Relaxed crystal structures

Ba3Y2MoO9 (Immm), relaxed in r2SCAN:
{"group": "Immm", "cell": {"a": 6.029, "b": 8.54, "c": 18.07}, "sites": [["Ba", "4g", 0, 0.2381, 0], ["Ba", "8l", 0, 0.259, 0.3382], ["Y", "2b", 0, 0.5, 0.5], ["Y", "2c", 0.5, 0.5, 0], ["Y", "4i", 0, 0, 0.1719], ["Mo", "4j", 0.5, 0, 0.3348], ["O", "4h", 0, 0.2463, 0.5], ["O", "8l", 0, 0.2731, 0.1701], ["O", "8m", 0.2501, 0, 0.0899], ["O", "8m", 0.2698, 0, 0.2613], ["O", "8m", 0.2757, 0, 0.4108]]}

Ba3Y2MoO9 (P-1), relaxed in r2SCAN:
{"group": "P-1", "cell": {"a": 5.996, "b": 8.552, "c": 10.415, "alpha": 66.11, "beta": 73.02, "gamma": 90.15}, "sites": [["Ba", "2i", 0.5045, 0.2436, 0.0001], ["Ba", "2i", 0.8412, 0.0811, 0.325], ["Ba", "2i", 0.8402, 0.5849, 0.3314], ["Y", "1a", 0, 0, 0], ["Y", "1c", 0, 0.5, 0], ["Y", "2i", 0.3358, 0.8307, 0.3376], ["Mo", "2i", 0.6629, 0.6657, 0.6679], ["O", "2i", 0.9527, 0.2439, 0.0201], ["O", "2i", 0.2273, 0.9321, 0.1466], ["O", "2i", 0.6962, 0.8745, 0.2102], ["O", "2i", 0.6484, 0.891, 0.6706], ["O", "2i", 0.6914, 0.4481, 0.649], ["O", "2i", 0.9521, 0.7609, 0.503], ["O", "2i", 0.4703, 0.7282, 0.5421], ["O", "2i", 0.8422, 0.5998, 0.8051], ["O", "2i", 0.3794, 0.5617, 0.8352]]}

Ba18Y11Mo6SbO54 (P-1), relaxed in r2SCAN:
{"group": "P-1", "cell": {"a": 18.04, "b": 8.421, "c": 10.414, "alpha": 66.2, "beta": 72.73, "gamma": 89.98}, "sites": [["Sb", "1a", 0, 0, 0], ["Y", "1c", 0, 0.5, 0], ["Y", "2i", 0.3326, 0.0015, -0.0011], ["Y", "2i", 0.3331, 0.5008, -0.0008], ["Y", "2i", 0.1095, 0.8336, 0.3335], ["Y", "2i", 0.4443, 0.8296, 0.3396], ["Y", "2i", 0.7793, 0.8304, 0.3401], ["Ba", "2i", 0.168, 0.2509, -0.0045], ["Ba", "2i", 0.5013, 0.2415, 0.0003], ["Ba", "2i", 0.8331, 0.2418, 0.0046], ["Ba", "2i", 0.2796, 0.0784, 0.3297], ["Ba", "2i", 0.6132, 0.0802, 0.3313], ["Ba", "2i", 0.9446, 0.0861, 0.3333], ["Ba", "2i", 0.2779, 0.5957, 0.332], ["Ba", "2i", 0.614, 0.5902, 0.3305], ["Ba", "2i", 0.943, 0.58, 0.3319], ["Mo", "2i", 0.221, 0.6669, 0.6682], ["Mo", "2i", 0.5557, 0.6627, 0.6691], ["Mo", "2i", 0.8892, 0.6624, 0.6695], ["O", "2i", 0.3059, 0.2357, 0.0382], ["O", "2i", 0.6424, 0.2335, 0.04], ["O", "2i", 0.9926, 0.2318, 0.0097], ["O", "2i", 0.051, 0.9228, 0.1575], ["O", "2i", 0.3853, 0.9107, 0.1789], ["O", "2i", 0.7231, 0.9088, 0.1786], ["O", "2i", 0.217, 0.8611, 0.1684], ["O", "2i", 0.5538, 0.8593, 0.1754], ["O", "2i", 0.896, 0.9049, 0.1603], ["O", "2i", 0.2111, 0.8921, 0.6726], ["O", "2i", 0.5456, 0.8875, 0.6784], ["O", "2i", 0.8788, 0.8839, 0.6861], ["O", "2i", 0.2247, 0.4468, 0.6506], ["O", "2i", 0.5716, 0.4553, 0.6373], ["O", "2i", 0.9081, 0.4519, 0.6418], ["O", "2i", 0.3252, 0.7588, 0.5195], ["O", "2i", 0.6609, 0.7653, 0.5196], ["O", "2i", 0.991, 0.7726, 0.5161], ["O", "2i", 0.1677, 0.7464, 0.509], ["O", "2i", 0.5065, 0.7432, 0.5167], ["O", "2i", 0.8405, 0.7409, 0.5165], ["O", "2i", 0.2709, 0.5873, 0.8241], ["O", "2i", 0.6052, 0.5881, 0.8218], ["O", "2i", 0.9405, 0.5887, 0.821], ["O", "2i", 0.1158, 0.5727, 0.8227], ["O", "2i", 0.4559, 0.5555, 0.8177], ["O", "2i", 0.7894, 0.5542, 0.8168]]}

Ba18Y11RhMo6O54 (P-1), relaxed in r2SCAN:
{"group": "P-1", "cell": {"a": 18.005, "b": 8.44, "c": 10.394, "alpha": 66.03, "beta": 72.86, "gamma": 90.05}, "sites": [["Rh", "1a", 0, 0, 0], ["Y", "1c", 0, 0.5, 0], ["Y", "2i", 0.3322, -0.0006, 0.0005], ["Y", "2i", 0.3303, 0.5016, 0.0008], ["Y", "2i", 0.1082, 0.8319, 0.3365], ["Y", "2i", 0.4441, 0.8296, 0.3389], ["Y", "2i", 0.7798, 0.8309, 0.3386], ["Ba", "2i", 0.1611, 0.2382, -0.0012], ["Ba", "2i", 0.4996, 0.2443, 0.0026], ["Ba", "2i", 0.8414, 0.2321, 0.0013], ["Ba", "2i", 0.278, 0.0835, 0.3263], ["Ba", "2i", 0.6136, 0.0793, 0.3286], ["Ba", "2i", 0.948, 0.0806, 0.3187], ["Ba", "2i", 0.2766, 0.5936, 0.3314], ["Ba", "2i", 0.6143, 0.5946, 0.3266], ["Ba", "2i", 0.9459, 0.5998, 0.3177], ["Mo", "2i", 0.2208, 0.6686, 0.6674], ["Mo", "2i", 0.5561, 0.6636, 0.6682], ["Mo", "2i", 0.89, 0.663, 0.6683], ["O", "2i", 0.3064, 0.2424, 0.0252], ["O", "2i", 0.6396, 0.2372, 0.0333], ["O", "2i", 0.9964, 0.241, 0.0049], ["O", "2i", 0.0494, 0.9161, 0.1694], ["O", "2i", 0.3792, 0.9168, 0.189], ["O", "2i", 0.7173, 0.9168, 0.1855], ["O", "2i", 0.2161, 0.864, 0.1698], ["O", "2i", 0.5516, 0.8654, 0.1703], ["O", "2i", 0.892, 0.9103, 0.1639], ["O", "2i", 0.2123, 0.8957, 0.6653], ["O", "2i", 0.5441, 0.8903, 0.673], ["O", "2i", 0.877, 0.8851, 0.6848], ["O", "2i", 0.2271, 0.444, 0.655], ["O", "2i", 0.5726, 0.4524, 0.6425], ["O", "2i", 0.9079, 0.4535, 0.6397], ["O", "2i", 0.3242, 0.7519, 0.5277], ["O", "2i", 0.6603, 0.7629, 0.5245], ["O", "2i", 0.9914, 0.7722, 0.523], ["O", "2i", 0.1728, 0.7394, 0.5116], ["O", "2i", 0.5084, 0.7377, 0.5135], ["O", "2i", 0.8413, 0.7399, 0.5157], ["O", "2i", 0.267, 0.5958, 0.824], ["O", "2i", 0.6034, 0.5938, 0.825], ["O", "2i", 0.9379, 0.587, 0.8246], ["O", "2i", 0.1183, 0.5792, 0.8169], ["O", "2i", 0.4549, 0.5588, 0.815], ["O", "2i", 0.7888, 0.5552, 0.8147]]}

Ba18Y11IrMo6O54 (P-1), relaxed in r2SCAN:
{"group": "P-1", "cell": {"a": 18, "b": 8.441, "c": 10.395, "alpha": 66.04, "beta": 72.86, "gamma": 90.04}, "sites": [["Ir", "1a", 0, 0, 0], ["Y", "1c", 0, 0.5, 0], ["Y", "2i", 0.3322, -0.0004, 0.0003], ["Y", "2i", 0.3306, 0.5015, 0.0005], ["Y", "2i", 0.1082, 0.8322, 0.3359], ["Y", "2i", 0.4441, 0.8296, 0.3389], ["Y", "2i", 0.7799, 0.831, 0.3389], ["Ba", "2i", 0.1619, 0.2395, -0.0017], ["Ba", "2i", 0.4998, 0.2442, 0.0023], ["Ba", "2i", 0.8405, 0.2335, 0.0016], ["Ba", "2i", 0.2781, 0.0832, 0.3266], ["Ba", "2i", 0.6137, 0.0793, 0.3288], ["Ba", "2i", 0.9476, 0.0814, 0.3207], ["Ba", "2i", 0.2766, 0.5935, 0.3314], ["Ba", "2i", 0.6143, 0.5944, 0.3271], ["Ba", "2i", 0.9456, 0.5969, 0.3201], ["Mo", "2i", 0.2207, 0.6684, 0.6673], ["Mo", "2i", 0.5561, 0.6636, 0.6682], ["Mo", "2i", 0.8899, 0.6629, 0.6686], ["O", "2i", 0.3062, 0.2416, 0.0267], ["O", "2i", 0.64, 0.2367, 0.0343], ["O", "2i", 0.9965, 0.2404, 0.005], ["O", "2i", 0.0491, 0.9163, 0.1688], ["O", "2i", 0.3796, 0.9159, 0.1883], ["O", "2i", 0.7179, 0.9156, 0.1848], ["O", "2i", 0.2162, 0.864, 0.1696], ["O", "2i", 0.5518, 0.8648, 0.1708], ["O", "2i", 0.8926, 0.9101, 0.1644], ["O", "2i", 0.2124, 0.8958, 0.666], ["O", "2i", 0.5442, 0.8899, 0.6739], ["O", "2i", 0.8773, 0.8852, 0.6848], ["O", "2i", 0.2267, 0.4442, 0.6545], ["O", "2i", 0.5723, 0.4526, 0.642], ["O", "2i", 0.9077, 0.4529, 0.6399], ["O", "2i", 0.3242, 0.7523, 0.5271], ["O", "2i", 0.6603, 0.7628, 0.5242], ["O", "2i", 0.9915, 0.7714, 0.5227], ["O", "2i", 0.1723, 0.7403, 0.5119], ["O", "2i", 0.5081, 0.7385, 0.5139], ["O", "2i", 0.841, 0.7398, 0.5161], ["O", "2i", 0.2671, 0.5947, 0.8239], ["O", "2i", 0.6035, 0.593, 0.8248], ["O", "2i", 0.9382, 0.5865, 0.8247], ["O", "2i", 0.1181, 0.5795, 0.8172], ["O", "2i", 0.4549, 0.5583, 0.8152], ["O", "2i", 0.7889, 0.5546, 0.8156]]}

Ba18Y11BiMo6O54 (P-1), relaxed in r2SCAN:
{"group": "P-1", "cell": {"a": 17.995, "b": 8.568, "c": 10.441, "alpha": 66.12, "beta": 73.02, "gamma": 90.21}, "sites": [["Bi", "1a", 0, 0, 0], ["Y", "1c", 0, 0.5, 0], ["Y", "2i", 0.3336, -0.0003, 0.0001], ["Y", "2i", 0.3337, 0.4996, 0.0008], ["Y", "2i", 0.1134, 0.8293, 0.3399], ["Y", "2i", 0.4454, 0.831, 0.3372], ["Y", "2i", 0.7773, 0.8302, 0.3382], ["Ba", "2i", 0.1697, 0.2436, 0.0022], ["Ba", "2i", 0.5013, 0.2435, 0.0005], ["Ba", "2i", 0.8332, 0.2458, -0.0005], ["Ba", "2i", 0.2811, 0.0812, 0.3257], ["Ba", "2i", 0.6135, 0.0828, 0.3248], ["Ba", "2i", 0.9466, 0.079, 0.3277], ["Ba", "2i", 0.2806, 0.5848, 0.3319], ["Ba", "2i", 0.6129, 0.5845, 0.3311], ["Ba", "2i", 0.9474, 0.5807, 0.3348], ["Mo", "2i", 0.2212, 0.6637, 0.669], ["Mo", "2i", 0.554, 0.6658, 0.6679], ["Mo", "2i", 0.887, 0.6664, 0.6677], ["O", "2i", 0.3195, 0.2437, 0.0202], ["O", "2i", 0.6522, 0.2436, 0.0208], ["O", "2i", 0.9774, 0.2439, 0.031], ["O", "2i", 0.0793, 0.931, 0.1487], ["O", "2i", 0.4102, 0.9301, 0.1453], ["O", "2i", 0.7437, 0.9306, 0.1444], ["O", "2i", 0.2337, 0.8759, 0.2127], ["O", "2i", 0.5659, 0.8754, 0.2113], ["O", "2i", 0.8982, 0.8653, 0.2221], ["O", "2i", 0.2162, 0.8878, 0.6741], ["O", "2i", 0.5494, 0.8901, 0.6723], ["O", "2i", 0.8833, 0.8919, 0.6689], ["O", "2i", 0.2327, 0.4492, 0.6456], ["O", "2i", 0.563, 0.4489, 0.6481], ["O", "2i", 0.8951, 0.4482, 0.6487], ["O", "2i", 0.3178, 0.7619, 0.5035], ["O", "2i", 0.6503, 0.7622, 0.5034], ["O", "2i", 0.984, 0.7582, 0.5039], ["O", "2i", 0.1568, 0.7282, 0.5438], ["O", "2i", 0.4898, 0.7294, 0.5426], ["O", "2i", 0.8222, 0.729, 0.544], ["O", "2i", 0.2808, 0.5971, 0.8063], ["O", "2i", 0.6138, 0.598, 0.8047], ["O", "2i", 0.9465, 0.5986, 0.8056], ["O", "2i", 0.1269, 0.5541, 0.8346], ["O", "2i", 0.4597, 0.5623, 0.8352], ["O", "2i", 0.7926, 0.5634, 0.8359]]}

Ba18Y11BiMo6O54 (P-1), relaxed in r2SCAN:
{"group": "P-1", "cell": {"a": 17.994, "b": 8.569, "c": 13.475, "alpha": 71.8, "beta": 47.82, "gamma": 90.2}, "sites": [["Bi", "1a", 0, 0, 0], ["Y", "1c", 0, 0.5, 0], ["Y", "2i", 0.3331, -0.0002, 0.0005], ["Y", "2i", 0.3337, 0.4994, 0.0002], ["Y", "2i", -0.0005, 0.8285, 0.3404], ["Y", "2i", 0.3337, 0.8322, 0.336], ["Y", "2i", 0.6645, 0.8297, 0.3389], ["Ba", "2i", 0.1689, 0.2436, 0.0017], ["Ba", "2i", 0.5016, 0.2443, 0.0004], ["Ba", "2i", 0.833, 0.2454, -0.0001], ["Ba", "2i", 0.1726, 0.082, 0.3251], ["Ba", "2i", 0.5058, 0.0822, 0.3249], ["Ba", "2i", 0.8369, 0.0788, 0.3283], ["Ba", "2i", 0.1703, 0.5851, 0.3306], ["Ba", "2i", 0.5032, 0.586, 0.3308], ["Ba", "2i", 0.8349, 0.579, 0.3363], ["Mo", "2i", 0.3313, 0.6644, 0.6682], ["Mo", "2i", 0.6645, 0.6653, 0.6684], ["Mo", "2i", 0.9983, 0.6665, 0.6679], ["O", "2i", 0.3121, 0.2439, 0.0195], ["O", "2i", 0.6482, 0.2448, 0.0185], ["O", "2i", 0.9665, 0.2435, 0.0319], ["O", "2i", 0.0302, 0.9315, 0.1482], ["O", "2i", 0.3621, 0.9312, 0.1445], ["O", "2i", 0.6953, 0.9298, 0.1452], ["O", "2i", 0.1622, 0.8763, 0.2137], ["O", "2i", 0.496, 0.8779, 0.2104], ["O", "2i", 0.8242, 0.8641, 0.2227], ["O", "2i", 0.3234, 0.8878, 0.6746], ["O", "2i", 0.66, 0.8904, 0.6716], ["O", "2i", 0.9946, 0.8922, 0.6678], ["O", "2i", 0.3513, 0.4504, 0.644], ["O", "2i", 0.6785, 0.4468, 0.6507], ["O", "2i", 0.0127, 0.4484, 0.649], ["O", "2i", 0.483, 0.7644, 0.5035], ["O", "2i", 0.8156, 0.7578, 0.5042], ["O", "2i", 0.15, 0.7589, 0.5027], ["O", "2i", 0.3101, 0.7297, 0.5411], ["O", "2i", 0.6406, 0.7289, 0.5453], ["O", "2i", 0.9742, 0.7276, 0.5444], ["O", "2i", 0.3452, 0.5975, 0.8054], ["O", "2i", 0.6788, 0.5979, 0.8056], ["O", "2i", 0.012, 0.5989, 0.8052], ["O", "2i", 0.1819, 0.5542, 0.8334], ["O", "2i", 0.5141, 0.5624, 0.8372], ["O", "2i", 0.848, 0.5648, 0.8356]]}

Ba18Y11BiMo6O54 (C2/m), relaxed in r2SCAN:
{"group": "C2/m", "cell": {"a": 20.007, "b": 18.074, "c": 8.499, "beta": 114.83}, "sites": [["Bi", "2a", 0, 0, 0], ["Y", "2c", 0, 0, 0.5], ["Y", "4i", 0.3337, 0, 0.3333], ["Y", "4i", 0.3341, 0, 0.8351], ["Y", "8j", 0.1679, 0.1712, 0.1687], ["Y", "4h", 0, 0.6698, 0.5], ["Ba", "4i", 0.1671, 0, 0.925], ["Ba", "4i", 0.4999, 0, 0.2571], ["Ba", "4i", 0.8292, 0, 0.5835], ["Ba", "8j", 0.0007, 0.165, 0.7551], ["Ba", "8j", 0.3351, 0.1632, 0.091], ["Ba", "8j", 0.6677, 0.1636, 0.4238], ["Mo", "4g", 0, 0.3342, 0], ["Mo", "8j", 0.3333, 0.3343, 0.3322], ["O", "4i", 0.9708, 0, 0.7112], ["O", "4i", 0.3108, 0, 0.057], ["O", "4i", 0.6451, 0, 0.3909], ["O", "8j", 0.0844, 0.0931, 0.0383], ["O", "8j", 0.4169, 0.0892, 0.3824], ["O", "8j", 0.7496, 0.0897, 0.7165], ["O", "8j", 0.9858, 0.3297, 0.7599], ["O", "8j", 0.317, 0.3268, 0.0924], ["O", "8j", 0.6514, 0.3313, 0.4261], ["O", "8j", 0.0766, 0.2613, 0.0552], ["O", "8j", 0.4095, 0.2601, 0.3882], ["O", "8j", 0.743, 0.2607, 0.7151], ["O", "8j", 0.0742, 0.4108, 0.0496], ["O", "8j", 0.4077, 0.4098, 0.3778], ["O", "8j", 0.7412, 0.4104, 0.7186]]}

Ba18Y11BiMo6O54 (C2/m), relaxed in r2SCAN:
{"group": "C2/m", "cell": {"a": 25.511, "b": 8.616, "c": 18.031, "beta": 135.3}, "sites": [["Bi", "2a", 0, 0, 0], ["Y", "2b", 0, 0.5, 0], ["Y", "4i", 0.333, 0, 0.3327], ["Y", "4i", 0.8339, 0, 0.3338], ["Y", "4i", 0.1699, 0, 0.9997], ["Y", "4i", 0.5018, 0, 0.3337], ["Y", "4i", 0.8341, 0, 0.6646], ["Ba", "8j", 0.1677, 0.2463, 0.1675], ["Ba", "4h", 0, 0.7452, 0.5], ["Ba", "8j", 0.3355, 0.2471, 0.172], ["Ba", "8j", 0.6687, 0.2464, 0.5051], ["Ba", "8j", 0.0025, 0.2479, 0.8374], ["Mo", "4i", 0.6655, 0, 0.3317], ["Mo", "4i", 0.9986, 0, 0.6647], ["Mo", "4i", 0.3323, 0, 0.9985], ["O", "4g", 0, 0.2585, 0], ["O", "8j", 0.3312, 0.2536, 0.3316], ["O", "4i", 0.1062, 0, 0.0337], ["O", "4i", 0.4358, 0, 0.3649], ["O", "4i", 0.7701, 0, 0.6992], ["O", "4i", 0.2709, 0, 0.1621], ["O", "4i", 0.603, 0, 0.4961], ["O", "4i", 0.9379, 0, 0.8242], ["O", "8j", 0.6667, 0.2266, 0.3371], ["O", "8j", 0.9998, 0.2269, 0.6694], ["O", "8j", 0.3329, 0.2266, 0.0037], ["O", "4i", 0.7331, 0, 0.4834], ["O", "4i", 0.0663, 0, 0.8158], ["O", "4i", 0.4, 0, 0.1501], ["O", "4i", 0.5789, 0, 0.3065], ["O", "4i", 0.9117, 0, 0.6372], ["O", "4i", 0.2448, 0, 0.9709], ["O", "4i", 0.7496, 0, 0.3489], ["O", "4i", 0.083, 0, 0.6816], ["O", "4i", 0.416, 0, 0.015], ["O", "4i", 0.6007, 0, 0.1817], ["O", "4i", 0.9344, 0, 0.514], ["O", "4i", 0.2676, 0, 0.848]]}

Ba18Y11BiMo6O54 (P-1), relaxed in r2SCAN:
{"group": "P-1", "cell": {"a": 17.993, "b": 10.443, "c": 10.441, "alpha": 59.99, "beta": 73.02, "gamma": 55.15}, "sites": [["Bi", "1a", 0, 0, 0], ["Y", "1e", 0.5, 0.5, 0], ["Y", "2i", 0.3335, -0.0012, 0.0007], ["Y", "2i", 0.833, 0.5026, -0.0018], ["Y", "2i", 0.1702, 0.8292, 0.3402], ["Y", "2i", 0.5018, 0.8306, 0.3371], ["Y", "2i", 0.8341, 0.8306, 0.3378], ["Ba", "2i", 0.0872, 0.245, 0.0014], ["Ba", "2i", 0.4208, 0.2425, 0.001], ["Ba", "2i", 0.7519, 0.2457, -0.0002], ["Ba", "2i", 0.2542, 0.0803, 0.3263], ["Ba", "2i", 0.586, 0.0819, 0.3254], ["Ba", "2i", 0.9202, 0.0806, 0.3269], ["Ba", "2i", 0.0869, 0.581, 0.3357], ["Ba", "2i", 0.4194, 0.5834, 0.333], ["Ba", "2i", 0.7513, 0.5857, 0.329], ["Mo", "2i", 0.999, 0.6654, 0.6678], ["Mo", "2i", 0.3327, 0.6646, 0.6693], ["Mo", "2i", 0.6652, 0.6662, 0.6674], ["O", "2i", 0.8967, 0.2449, 0.0307], ["O", "2i", 0.2376, 0.2438, 0.0182], ["O", "2i", 0.5713, 0.2438, 0.0207], ["O", "2i", 0.1029, 0.9301, 0.1485], ["O", "2i", 0.4328, 0.9315, 0.1452], ["O", "2i", 0.7671, 0.9313, 0.144], ["O", "2i", 0.943, 0.8668, 0.2224], ["O", "2i", 0.2755, 0.8746, 0.2141], ["O", "2i", 0.607, 0.8767, 0.2106], ["O", "2i", 0.9191, 0.89, 0.671], ["O", "2i", 0.2536, 0.8893, 0.6724], ["O", "2i", 0.5864, 0.8911, 0.6707], ["O", "2i", 0.0813, 0.4485, 0.6481], ["O", "2i", 0.4145, 0.4477, 0.6478], ["O", "2i", 0.746, 0.4495, 0.6477], ["O", "2i", 0.064, 0.7604, 0.5041], ["O", "2i", 0.3975, 0.7598, 0.5034], ["O", "2i", 0.7302, 0.761, 0.5028], ["O", "2i", 0.9135, 0.7272, 0.5442], ["O", "2i", 0.2468, 0.7282, 0.5447], ["O", "2i", 0.5796, 0.7308, 0.542], ["O", "2i", 0.0805, 0.5978, 0.8066], ["O", "2i", 0.4152, 0.5977, 0.8054], ["O", "2i", 0.7477, 0.5992, 0.8041], ["O", "2i", 0.9393, 0.5596, 0.8361], ["O", "2i", 0.2748, 0.5576, 0.8355], ["O", "2i", 0.6051, 0.5637, 0.8347]]}
